Relaxed structures from a DFT study of MeOH adsorbed on fluorinated anatase TiO2(101), with 5.2 terminal F and 5.2 bridging F per nm²

They can include metastable forms and reference structures, such as a clean host or a free molecule. Learned potentials proposed many of the starting structures, and made any amorphous part.

A slab (CF24H4O85Ti48), relaxed in r2SCAN+rVV10 with the first 42 atoms held:
162
Lattice="11.3252 0 0 0 10.2475 0 0 0 32" pbc="T T F"
F 3.767 3.546 5.002
F 7.538 3.544 5.002
F 11.314 3.545 5
F 1.879 8.669 5.002
F 5.65 8.667 5.001
F 9.429 8.669 5.001
F 3.764 1.224 6.089
F 7.542 1.224 6.09
F 11.317 1.224 6.089
F 1.877 6.347 6.089
F 5.652 6.347 6.089
F 9.429 6.348 6.089
Ti 3.766 3.128 6.697
Ti 7.542 3.128 6.697
Ti 11.317 3.127 6.695
Ti 1.878 8.25 6.697
Ti 5.652 8.25 6.696
Ti 9.428 8.251 6.696
O 1.878 3.411 6.979
O 5.653 3.412 6.982
O 9.428 3.411 6.98
O 3.765 8.535 6.982
O 7.541 8.535 6.98
O 11.316 8.536 6.98
O 3.765 4.921 7.495
O 7.541 4.921 7.494
O 11.316 4.92 7.494
O 1.878 10.044 7.495
O 5.653 10.044 7.493
O 9.428 10.045 7.494
Ti 3.766 0.142 7.724
Ti 7.541 0.141 7.724
Ti 11.317 0.142 7.724
Ti 1.879 5.265 7.725
Ti 5.654 5.265 7.725
Ti 9.43 5.266 7.725
O 3.767 1.957 8.402
O 7.542 1.957 8.403
O 11.316 1.958 8.403
O 1.879 7.081 8.402
O 5.655 7.081 8.403
O 9.43 7.081 8.403
O 1.876 4.925 9.566
O 5.651 4.924 9.569
O 9.425 4.925 9.568
O 3.768 10.049 9.568
O 7.542 10.048 9.567
O 11.319 10.05 9.568
Ti 3.764 1.677 10.265
Ti 7.539 1.675 10.264
Ti 11.313 1.676 10.264
Ti 1.879 6.802 10.265
Ti 5.657 6.802 10.266
Ti 9.433 6.798 10.262
O 1.877 2.019 10.467
O 5.652 2.021 10.468
O 9.425 2.019 10.469
O 3.769 7.144 10.468
O 7.545 7.142 10.468
O 11.319 7.144 10.469
O 3.764 3.509 11.025
O 7.538 3.508 11.029
O 11.313 3.509 11.022
O 1.882 8.634 11.026
O 5.656 8.632 11.024
O 9.432 8.633 11.025
Ti 9.426 3.849 11.232
Ti 1.875 3.854 11.218
Ti 5.652 3.858 11.217
Ti 3.769 8.979 11.219
Ti 7.546 8.977 11.222
Ti 11.317 8.982 11.227
O 3.762 0.589 11.906
O 7.536 0.586 11.906
O 11.306 0.593 11.907
O 1.887 5.713 11.903
O 5.663 5.713 11.909
O 9.439 5.712 11.907
O 1.865 3.554 13.089
O 5.642 3.557 13.098
O 9.424 3.555 13.101
O -0.001 8.687 13.096
O 3.776 8.68 13.096
O 7.546 8.676 13.093
Ti 3.757 0.291 13.775
Ti 7.535 0.281 13.772
Ti 11.306 0.294 13.779
Ti 1.883 5.419 13.772
Ti 5.664 5.416 13.779
Ti 9.442 5.41 13.765
O 1.87 0.648 13.966
O 5.646 0.633 13.977
O 9.419 0.637 13.982
O 0.001 5.759 13.982
O 3.778 5.768 13.973
O 7.552 5.758 13.976
O 3.765 2.122 14.541
O 7.529 2.123 14.524
O 1.886 7.248 14.54
O 5.663 7.245 14.549
O 9.439 7.248 14.531
O 11.305 2.122 14.57
Ti 1.871 2.468 14.74
Ti 5.65 2.465 14.731
Ti 3.776 7.589 14.742
Ti 9.409 2.448 14.785
Ti 7.556 7.58 14.755
Ti 11.323 7.593 14.76
O 5.688 4.342 15.435
O 9.443 4.349 15.433
O 1.924 4.353 15.41
O 3.734 9.478 15.429
O 7.529 9.465 15.427
O 11.299 9.481 15.426
O 1.888 2.213 16.608
O 5.667 2.18 16.611
O 9.343 2.201 16.637
O 3.776 7.327 16.614
O 7.576 7.304 16.613
O 11.314 7.337 16.609
Ti 9.48 4.022 17.241
Ti 1.907 4.057 17.246
Ti 5.69 4.051 17.274
Ti 3.721 9.163 17.26
Ti 7.557 9.163 17.261
Ti 11.251 9.216 17.271
O 0.036 4.454 17.404
O 3.791 4.389 17.494
O 1.848 9.52 17.515
O 5.623 9.515 17.484
O 9.397 9.515 17.523
O 7.588 4.328 17.574
O 7.532 0.723 18.043
O 11.276 0.794 17.992
O 1.915 5.903 18.049
O 5.693 5.876 18.011
O 9.451 5.88 18.05
O 3.735 0.768 18.057
Ti 5.564 1.04 18.235
Ti 1.777 1.061 18.309
Ti 0.023 6.195 18.295
Ti 3.796 6.17 18.316
Ti 7.59 6.155 18.329
Ti 9.31 1.086 18.566
F 9.904 2.932 18.877
F 1.842 2.981 18.893
F 5.592 2.956 18.893
F 3.76 8.076 18.91
F 7.504 8.064 18.91
F 11.311 8.088 18.901
F 9.768 0.142 19.984
F 1.805 0.671 20.018
F 5.736 0.683 19.997
F 0.007 5.731 19.991
F 3.837 5.748 20.015
F 7.565 5.745 20.037
O 8.068 2.002 20.109
H 7.289 1.447 20.303
H 9.324 3.272 21.113
C 8.61 2.491 21.354
H 9.099 1.679 21.892
H 7.793 2.91 21.939

A slab (CF24H4O85Ti48), relaxed in r2SCAN+rVV10 with the first 42 atoms held:
162
Lattice="11.3252 0 0 0 10.2475 0 0 0 32" pbc="T T F"
F 3.767 3.546 5.002
F 7.538 3.544 5.002
F 11.314 3.545 5
F 1.879 8.669 5.002
F 5.65 8.667 5.001
F 9.429 8.669 5.001
F 3.764 1.224 6.089
F 7.542 1.224 6.09
F 11.317 1.224 6.089
F 1.877 6.347 6.089
F 5.652 6.347 6.089
F 9.429 6.348 6.089
Ti 3.766 3.128 6.697
Ti 7.542 3.128 6.697
Ti 11.317 3.127 6.695
Ti 1.878 8.25 6.697
Ti 5.652 8.25 6.696
Ti 9.428 8.251 6.696
O 1.878 3.411 6.979
O 5.653 3.412 6.982
O 9.428 3.411 6.98
O 3.765 8.535 6.982
O 7.541 8.535 6.98
O 11.316 8.536 6.98
O 3.765 4.921 7.495
O 7.541 4.921 7.494
O 11.316 4.92 7.494
O 1.878 10.044 7.495
O 5.653 10.044 7.493
O 9.428 10.045 7.494
Ti 3.766 0.142 7.724
Ti 7.541 0.141 7.724
Ti 11.317 0.142 7.724
Ti 1.879 5.265 7.725
Ti 5.654 5.265 7.725
Ti 9.43 5.266 7.725
O 3.767 1.957 8.402
O 7.542 1.957 8.403
O 11.316 1.958 8.403
O 1.879 7.081 8.402
O 5.655 7.081 8.403
O 9.43 7.081 8.403
O 1.876 4.924 9.569
O 5.65 4.925 9.569
O 9.427 4.925 9.566
O 3.768 10.049 9.567
O 7.543 10.049 9.568
O 11.318 10.049 9.567
Ti 3.764 1.675 10.264
Ti 7.538 1.676 10.264
Ti 11.314 1.677 10.265
Ti 1.881 6.802 10.266
Ti 5.658 6.798 10.261
Ti 9.43 6.802 10.265
O 1.877 2.021 10.468
O 5.65 2.019 10.468
O 9.427 2.019 10.468
O 3.77 7.142 10.467
O 7.544 7.144 10.469
O 11.319 7.144 10.469
O 3.763 3.508 11.029
O 7.538 3.509 11.022
O 11.314 3.509 11.025
O 1.881 8.632 11.023
O 5.657 8.633 11.026
O 9.432 8.634 11.027
Ti 5.651 3.849 11.232
Ti 1.877 3.858 11.217
Ti 9.425 3.854 11.219
Ti 3.772 8.977 11.222
Ti 7.542 8.982 11.227
Ti 11.319 8.98 11.219
O 3.761 0.587 11.906
O 7.53 0.593 11.907
O 11.312 0.589 11.906
O 1.888 5.713 11.909
O 5.663 5.712 11.907
O 9.437 5.713 11.904
O 1.867 3.557 13.098
O 5.649 3.555 13.101
O 9.414 3.554 13.09
O 0.002 8.68 13.096
O 3.77 8.676 13.093
O 7.549 8.687 13.097
Ti 3.759 0.281 13.772
Ti 7.53 0.294 13.779
Ti 11.307 0.291 13.775
Ti 1.889 5.416 13.779
Ti 5.667 5.41 13.766
Ti 9.434 5.419 13.772
O 1.871 0.633 13.977
O 5.644 0.638 13.982
O 9.42 0.648 13.966
O 0.003 5.768 13.973
O 3.777 5.758 13.976
O 7.551 5.759 13.982
O 3.754 2.123 14.524
O 11.315 2.122 14.541
O 1.888 7.245 14.549
O 5.664 7.248 14.531
O 9.436 7.248 14.541
O 7.53 2.122 14.571
Ti 1.874 2.465 14.731
Ti 9.421 2.468 14.741
Ti 0.001 7.589 14.743
Ti 5.634 2.448 14.785
Ti 3.781 7.58 14.755
Ti 7.548 7.593 14.76
O 1.913 4.342 15.436
O 5.668 4.349 15.433
O 9.475 4.353 15.411
O 3.754 9.465 15.427
O 7.524 9.481 15.426
O 11.284 9.478 15.429
O 1.891 2.18 16.611
O 5.568 2.201 16.638
O 9.438 2.212 16.608
O 0.002 7.327 16.614
O 3.801 7.304 16.613
O 7.539 7.337 16.61
Ti 5.705 4.022 17.242
Ti 9.457 4.057 17.246
Ti 1.915 4.051 17.274
Ti 3.782 9.163 17.261
Ti 7.476 9.216 17.271
Ti 11.271 9.163 17.261
O 7.586 4.455 17.404
O 0.016 4.389 17.495
O 1.847 9.514 17.484
O 5.622 9.515 17.523
O 9.398 9.519 17.515
O 3.813 4.328 17.574
O 3.756 0.723 18.043
O 7.501 0.794 17.992
O 1.918 5.876 18.011
O 5.676 5.88 18.05
O 9.466 5.903 18.049
O 11.285 0.768 18.057
Ti 1.788 1.04 18.235
Ti 9.327 1.061 18.31
Ti 0.021 6.17 18.316
Ti 3.814 6.155 18.329
Ti 7.573 6.195 18.295
Ti 5.535 1.086 18.566
F 6.129 2.932 18.878
F 1.819 2.956 18.893
F 9.392 2.981 18.894
F 3.729 8.064 18.91
F 7.535 8.088 18.901
F 11.31 8.076 18.91
F 5.993 0.142 19.984
F 1.961 0.683 19.997
F 9.355 0.671 20.018
F 0.062 5.748 20.015
F 3.79 5.744 20.038
F 7.558 5.731 19.991
O 4.292 2.001 20.108
H 3.513 1.448 20.301
H 5.545 3.272 21.118
C 4.836 2.486 21.355
H 5.33 1.673 21.888
H 4.018 2.897 21.945

A slab (CF24H4O85Ti48), relaxed in r2SCAN+rVV10 with the first 42 atoms held:
162
Lattice="11.3252 0 0 0 10.2475 0 0 0 32" pbc="T T F"
F 3.767 3.546 5.002
F 7.538 3.544 5.002
F 11.314 3.545 5
F 1.879 8.669 5.002
F 5.65 8.667 5.001
F 9.429 8.669 5.001
F 3.764 1.224 6.089
F 7.542 1.224 6.09
F 11.317 1.224 6.089
F 1.877 6.347 6.089
F 5.652 6.347 6.089
F 9.429 6.348 6.089
Ti 3.766 3.128 6.697
Ti 7.542 3.128 6.697
Ti 11.317 3.127 6.695
Ti 1.878 8.25 6.697
Ti 5.652 8.25 6.696
Ti 9.428 8.251 6.696
O 1.878 3.411 6.979
O 5.653 3.412 6.982
O 9.428 3.411 6.98
O 3.765 8.535 6.982
O 7.541 8.535 6.98
O 11.316 8.536 6.98
O 3.765 4.921 7.495
O 7.541 4.921 7.494
O 11.316 4.92 7.494
O 1.878 10.044 7.495
O 5.653 10.044 7.493
O 9.428 10.045 7.494
Ti 3.766 0.142 7.724
Ti 7.541 0.141 7.724
Ti 11.317 0.142 7.724
Ti 1.879 5.265 7.725
Ti 5.654 5.265 7.725
Ti 9.43 5.266 7.725
O 3.767 1.957 8.402
O 7.542 1.957 8.403
O 11.316 1.958 8.403
O 1.879 7.081 8.402
O 5.655 7.081 8.403
O 9.43 7.081 8.403
O 1.88 4.925 9.566
O 5.657 4.926 9.568
O 9.431 4.924 9.569
O 3.764 10.05 9.568
O 7.539 10.048 9.567
O 11.314 10.049 9.567
Ti 3.769 1.675 10.264
Ti 7.543 1.675 10.264
Ti 11.318 1.677 10.265
Ti 1.878 6.802 10.265
Ti 5.65 6.798 10.261
Ti 9.426 6.802 10.267
O 1.881 2.019 10.467
O 5.657 2.019 10.468
O 9.431 2.021 10.469
O 3.764 7.145 10.469
O 7.538 7.142 10.468
O 11.314 7.144 10.469
O 3.769 3.509 11.022
O 7.545 3.508 11.029
O 11.318 3.509 11.025
O 1.876 8.634 11.027
O 5.651 8.633 11.026
O 9.426 8.632 11.023
Ti 5.656 3.849 11.232
Ti 1.883 3.854 11.218
Ti 9.431 3.858 11.217
Ti 3.765 8.982 11.226
Ti 7.536 8.977 11.222
Ti 11.314 8.98 11.219
O 3.777 0.593 11.907
O 7.547 0.586 11.906
O 11.321 0.589 11.906
O 1.871 5.713 11.903
O 5.644 5.713 11.907
O 9.42 5.713 11.909
O 1.893 3.554 13.089
O 5.658 3.555 13.101
O 9.44 3.557 13.098
O 3.758 8.687 13.096
O 7.537 8.676 13.093
O 11.306 8.68 13.096
Ti 0 0.29 13.775
Ti 3.777 0.294 13.779
Ti 7.548 0.281 13.772
Ti 1.874 5.419 13.772
Ti 5.641 5.41 13.765
Ti 9.419 5.416 13.779
O 1.887 0.648 13.966
O 5.664 0.637 13.982
O 9.436 0.633 13.977
O 3.757 5.759 13.982
O 7.531 5.759 13.976
O 11.305 5.768 13.973
O 7.553 2.123 14.524
O 11.318 2.123 14.541
O 1.871 7.248 14.54
O 5.644 7.248 14.531
O 9.42 7.245 14.549
O 3.778 2.122 14.571
Ti 1.887 2.468 14.74
Ti 9.433 2.465 14.731
Ti 11.307 7.589 14.743
Ti 5.673 2.448 14.785
Ti 3.759 7.593 14.76
Ti 7.526 7.58 14.755
O 5.64 4.349 15.433
O 9.394 4.342 15.436
O 1.833 4.353 15.41
O 0.024 9.478 15.429
O 3.784 9.481 15.426
O 7.553 9.465 15.427
O 1.87 2.212 16.608
O 5.74 2.202 16.638
O 9.416 2.18 16.611
O 3.768 7.337 16.609
O 7.507 7.304 16.613
O 11.306 7.327 16.614
Ti 5.602 4.022 17.241
Ti 1.85 4.057 17.246
Ti 9.393 4.05 17.274
Ti 0.037 9.163 17.261
Ti 3.832 9.216 17.271
Ti 7.526 9.163 17.261
O 3.721 4.455 17.403
O 11.291 4.389 17.495
O 1.909 9.519 17.515
O 5.686 9.515 17.523
O 9.46 9.514 17.484
O 7.495 4.328 17.574
O 7.551 0.723 18.043
O 3.806 0.794 17.992
O 1.842 5.903 18.049
O 5.632 5.88 18.05
O 9.389 5.876 18.012
O 0.023 0.768 18.057
Ti 9.519 1.04 18.235
Ti 1.981 1.061 18.309
Ti 3.734 6.195 18.295
Ti 7.493 6.155 18.329
Ti 11.287 6.17 18.316
Ti 5.773 1.086 18.566
F 5.177 2.931 18.877
F 1.916 2.981 18.893
F 9.49 2.956 18.893
F 3.772 8.088 18.901
F 7.579 8.064 18.91
F 11.322 8.076 18.91
F 5.316 0.143 19.985
F 1.952 0.67 20.018
F 9.346 0.683 19.997
F 3.75 5.73 19.991
F 7.517 5.745 20.038
F 11.246 5.748 20.015
O 7.016 2.004 20.107
H 7.795 1.45 20.302
H 5.765 3.281 21.11
C 6.472 2.494 21.351
H 5.976 1.685 21.887
H 7.29 2.906 21.94

A slab (CF24H4O85Ti48), relaxed in r2SCAN+rVV10 with the first 42 atoms held:
162
Lattice="11.3252 0 0 0 10.2475 0 0 0 32" pbc="T T F"
F 3.767 3.546 5.002
F 7.538 3.544 5.002
F 11.314 3.545 5
F 1.879 8.669 5.002
F 5.65 8.667 5.001
F 9.429 8.669 5.001
F 3.764 1.224 6.089
F 7.542 1.224 6.09
F 11.317 1.224 6.089
F 1.877 6.347 6.089
F 5.652 6.347 6.089
F 9.429 6.348 6.089
Ti 3.766 3.128 6.697
Ti 7.542 3.128 6.697
Ti 11.317 3.127 6.695
Ti 1.878 8.25 6.697
Ti 5.652 8.25 6.696
Ti 9.428 8.251 6.696
O 1.878 3.411 6.979
O 5.653 3.412 6.982
O 9.428 3.411 6.98
O 3.765 8.535 6.982
O 7.541 8.535 6.98
O 11.316 8.536 6.98
O 3.765 4.921 7.495
O 7.541 4.921 7.494
O 11.316 4.92 7.494
O 1.878 10.044 7.495
O 5.653 10.044 7.493
O 9.428 10.045 7.494
Ti 3.766 0.142 7.724
Ti 7.541 0.141 7.724
Ti 11.317 0.142 7.724
Ti 1.879 5.265 7.725
Ti 5.654 5.265 7.725
Ti 9.43 5.266 7.725
O 3.767 1.957 8.402
O 7.542 1.957 8.403
O 11.316 1.958 8.403
O 1.879 7.081 8.402
O 5.655 7.081 8.403
O 9.43 7.081 8.403
O 1.878 4.925 9.568
O 5.653 4.925 9.568
O 9.429 4.925 9.566
O 3.767 10.048 9.568
O 7.54 10.048 9.568
O 11.316 10.049 9.567
Ti 3.766 1.675 10.265
Ti 7.541 1.676 10.264
Ti 11.316 1.676 10.264
Ti 1.878 6.799 10.264
Ti 5.654 6.799 10.264
Ti 9.429 6.802 10.265
O 1.879 2.019 10.469
O 5.653 2.019 10.469
O 9.429 2.018 10.468
O 3.767 7.143 10.467
O 7.541 7.144 10.469
O 11.317 7.144 10.468
O 3.766 3.508 11.027
O 7.541 3.509 11.022
O 11.317 3.509 11.023
O 1.879 8.632 11.026
O 5.654 8.632 11.027
O 9.429 8.633 11.026
Ti 1.879 3.853 11.225
Ti 5.654 3.852 11.226
Ti 9.429 3.855 11.218
Ti 3.767 8.977 11.221
Ti 7.541 8.98 11.223
Ti 11.317 8.98 11.223
O 3.766 0.586 11.908
O 7.539 0.59 11.907
O 11.319 0.59 11.907
O 1.881 5.713 11.907
O 5.653 5.713 11.907
O 9.429 5.713 11.904
O 1.876 3.557 13.097
O 5.656 3.557 13.097
O 9.428 3.554 13.089
O 3.766 8.676 13.098
O 7.542 8.681 13.096
O 11.317 8.681 13.096
Ti 3.766 0.282 13.774
Ti 7.54 0.29 13.776
Ti 11.317 0.29 13.776
Ti 1.878 5.41 13.771
Ti 5.656 5.41 13.77
Ti 9.429 5.417 13.773
O 1.88 0.631 13.981
O 5.652 0.631 13.981
O 9.429 0.641 13.972
O 3.767 5.759 13.978
O 7.54 5.762 13.976
O 11.319 5.762 13.976
O 3.766 2.123 14.517
O 7.537 2.122 14.549
O 11.321 2.122 14.548
O 1.88 7.246 14.541
O 5.653 7.246 14.54
O 9.429 7.246 14.542
Ti 9.429 2.465 14.738
Ti 3.767 7.58 14.75
Ti 1.885 2.452 14.759
Ti 5.647 2.452 14.761
Ti 7.54 7.588 14.753
Ti 11.319 7.587 14.752
O 1.887 4.345 15.433
O 5.648 4.345 15.432
O 9.431 4.351 15.413
O 3.766 9.468 15.439
O 7.54 9.476 15.428
O 11.316 9.476 15.428
O 1.926 2.185 16.617
O 5.604 2.186 16.617
O 9.429 2.206 16.604
O 0.001 7.326 16.61
O 3.768 7.306 16.618
O 7.532 7.327 16.61
Ti 9.431 4.05 17.249
Ti 1.872 4.021 17.253
Ti 5.666 4.021 17.251
Ti 3.767 9.146 17.265
Ti 0 9.188 17.265
Ti 7.529 9.19 17.266
O 7.55 4.405 17.461
O 11.311 4.402 17.465
O 1.886 9.508 17.521
O 5.644 9.51 17.523
O 9.427 9.505 17.512
O 3.769 4.312 17.573
O 7.534 0.774 18.006
O 11.321 0.773 18.006
O 1.892 5.871 18.027
O 5.644 5.871 18.027
O 9.431 5.896 18.038
O 3.765 0.73 18.093
Ti 9.425 1.049 18.302
Ti 3.769 6.138 18.329
Ti 7.542 6.176 18.302
Ti 11.32 6.175 18.303
Ti 1.891 1.039 18.401
Ti 5.632 1.042 18.412
F 1.669 2.935 18.905
F 5.88 2.935 18.904
F 9.428 2.965 18.892
F 3.765 8.033 18.925
F 7.535 8.08 18.902
F 11.322 8.08 18.902
F 5.825 0.442 20.041
F 1.715 0.459 20.04
F 9.428 0.651 20.006
F 0.015 5.746 20.002
F 3.77 5.656 20.029
F 7.522 5.746 20
O 3.786 2.277 20.39
H 3.798 3.239 20.444
H 3.765 0.674 21.64
C 3.785 1.757 21.722
H 2.9 2.089 22.269
H 4.69 2.056 22.258
